Relaxed surfaces of LiMg (Pm-3m)

Miller indices refer to the conventional cell with roughly a = 3.4 Å. A slab's termination, or an adsorbate's site, needn't be the most stable one. Unless it was free, the lattice is the bulk crystal's, which may come from another functional.

A (100) slab (5 Li and 5 Mg atoms), relaxed in r2SCAN+rVV10 with the first 4 atoms held:
10
Lattice="3.426 0 0 0 3.426 0 0 0 29.737" pbc="T T F"
Mg 1.713 1.713 12.299
Li 0 0 14.012
Mg 1.713 1.713 15.725
Li 0 0 17.438
Li 0 0 7.067
Mg 1.713 1.713 8.922
Li 0 0 10.638
Mg 1.713 1.713 19.115
Li 0 0 20.84
Mg 1.713 1.713 22.489

A (110) slab (6 Li and 6 Mg atoms), relaxed in r2SCAN+rVV10:
12
Lattice="3.426 0 0 0 4.8451 0 0 0 26.4327" pbc="T T F"
Li 0 0 6.97
Mg 1.713 2.423 7.368
Mg 1.713 0 9.526
Li 0 2.423 9.701
Li 0 0 11.995
Mg 1.713 2.423 12.031
Mg 1.713 0 14.402
Li 0 2.423 14.438
Li 0 0 16.732
Mg 1.713 2.423 16.907
Mg 1.713 0 19.064
Li 0 2.423 19.463

A (211) slab (11 Li and 11 Mg atoms), relaxed in r2SCAN+rVV10:
22
Lattice="4.8451 0 0 0 5.934 0 0 0 28.3066" pbc="T T F"
Li 0 5.77 7.022
Mg 0 2.78 7.471
Li 2.423 4.016 8.45
Mg 2.423 1.032 8.597
Mg 0 4.963 9.919
Li 0 1.947 10.112
Mg 2.423 3.029 11.308
Li 2.423 0.049 11.368
Li 0 3.951 12.731
Mg 0 0.95 12.801
Li 2.423 1.978 14.153
Mg 2.423 4.945 14.153
Mg 0 3.006 15.505
Li 0 0.005 15.575
Li 2.423 3.907 16.939
Mg 2.423 0.927 16.999
Li 0 2.009 18.195
Mg 0 4.927 18.388
Mg 2.423 2.924 19.71
Li 2.423 5.874 19.856
Mg 0 1.176 20.836
Li 0 4.12 21.285

A (310) slab (14 Li and 14 Mg atoms), relaxed in r2SCAN+rVV10:
28
Lattice="3.426 0 0 0 10.834 0 0 0 28.4042" pbc="T T F"
Li 0 10.649 7.053
Mg 1.713 5.122 7.288
Li 0 7.587 7.972
Mg 1.713 2.101 8.311
Li 0 4.279 9.435
Mg 1.713 9.738 9.351
Mg 1.713 6.546 10.328
Li 0 1.06 10.47
Mg 1.713 3.218 11.533
Li 0 8.649 11.505
Li 0 5.434 12.532
Mg 1.713 10.805 12.582
Li 0 2.158 13.661
Mg 1.713 7.572 13.668
Mg 1.713 4.345 14.736
Li 0 9.759 14.743
Mg 1.713 1.112 15.822
Li 0 6.483 15.872
Li 0 3.268 16.899
Mg 1.713 8.699 16.871
Li 0 0.024 17.934
Mg 1.713 5.372 18.076
Li 0 7.638 18.97
Mg 1.713 2.179 19.053
Mg 1.713 9.817 20.093
Li 0 4.331 20.432
Mg 1.713 6.796 21.116
Li 0 1.268 21.351

A (320) slab (15 Li and 15 Mg atoms), relaxed in r2SCAN+rVV10 with the first 12 atoms held:
30
Lattice="3.426 0 0 0 12.3526 0 0 0 28.0979" pbc="T T F"
Li 0 8.552 11.436
Mg 1.713 10.927 11.911
Li 0 0.95 12.386
Mg 1.713 3.326 12.861
Li 0 5.701 13.336
Mg 1.713 8.077 13.811
Li 0 10.452 14.287
Mg 1.713 0.475 14.762
Li 0 2.851 15.237
Mg 1.713 5.226 15.712
Li 0 7.602 16.187
Mg 1.713 9.977 16.662
Mg 1.713 11.612 7.348
Li 0 1.764 7.457
Mg 1.713 4.146 8.266
Li 0 6.634 8.37
Mg 1.713 9.023 9.129
Li 0 11.37 9.631
Mg 1.713 1.403 9.982
Li 0 3.758 10.555
Mg 1.713 6.187 10.852
Li 0 0.032 17.074
Mg 1.713 2.41 17.677
Li 0 4.781 17.993
Mg 1.713 7.149 18.488
Li 0 9.514 19.158
Mg 1.713 11.975 19.357
Li 0 1.991 20.164
Mg 1.713 4.495 20.317
Li 0 6.967 20.98

A (210) slab (20 Li and 20 Mg atoms), relaxed in r2SCAN+rVV10:
40
Lattice="3.426 0 0 0 15.3215 0 0 0 29.6415" pbc="T T F"
Mg 1.713 14.219 7.354
Li 0 1.4 7.725
Li 0 8.982 7.856
Mg 1.713 3.699 8.818
Mg 1.713 11.404 8.792
Li 0 6.169 9.245
Li 0 13.703 9.597
Mg 1.713 0.745 10.178
Mg 1.713 8.454 10.276
Li 0 3.023 11.068
Li 0 10.726 11.088
Mg 1.713 5.398 11.657
Mg 1.713 13.011 11.818
Li 0 0.009 12.513
Li 0 7.666 12.537
Mg 1.713 2.277 13.337
Mg 1.713 9.939 13.319
Li 0 4.612 13.998
Li 0 12.259 14.067
Mg 1.713 6.887 14.807
Mg 1.713 14.563 14.834
Li 0 1.517 15.644
Li 0 9.191 15.575
Mg 1.713 3.852 16.305
Mg 1.713 11.512 16.323
Li 0 6.12 17.129
Li 0 13.784 17.104
Mg 1.713 8.439 17.824
Mg 1.713 0.731 17.985
Li 0 3.106 18.574
Li 0 10.725 18.553
Mg 1.713 12.996 19.365
Mg 1.713 5.384 19.463
Li 0 7.747 20.045
Li 0 15.282 20.397
Mg 1.713 2.429 20.824
Mg 1.713 10.046 20.849
Li 0 12.468 21.785
Li 0 4.729 21.916
Mg 1.713 7.231 22.287

A (210) slab (10 Li and 10 Mg atoms), relaxed in r2SCAN+rVV10 with the first 8 atoms held:
20
Lattice="3.426 0 0 0 7.6608 0 0 0 28.8755" pbc="T T F"
Mg 1.713 5.363 11.756
Li 0 0 12.523
Mg 1.713 2.298 13.289
Li 0 4.596 14.055
Mg 1.713 6.895 14.821
Li 0 1.532 15.587
Mg 1.713 3.83 16.353
Li 0 6.129 17.119
Mg 1.713 6.633 7.324
Li 0 1.471 7.713
Mg 1.713 3.824 8.757
Li 0 6.111 9.554
Mg 1.713 0.802 10.164
Li 0 3.051 11.013
Mg 1.713 0.74 17.966
Li 0 3.063 18.568
Mg 1.713 5.37 19.374
Li 0 0 20.396
Mg 1.713 2.483 20.847
Li 0 4.852 21.809
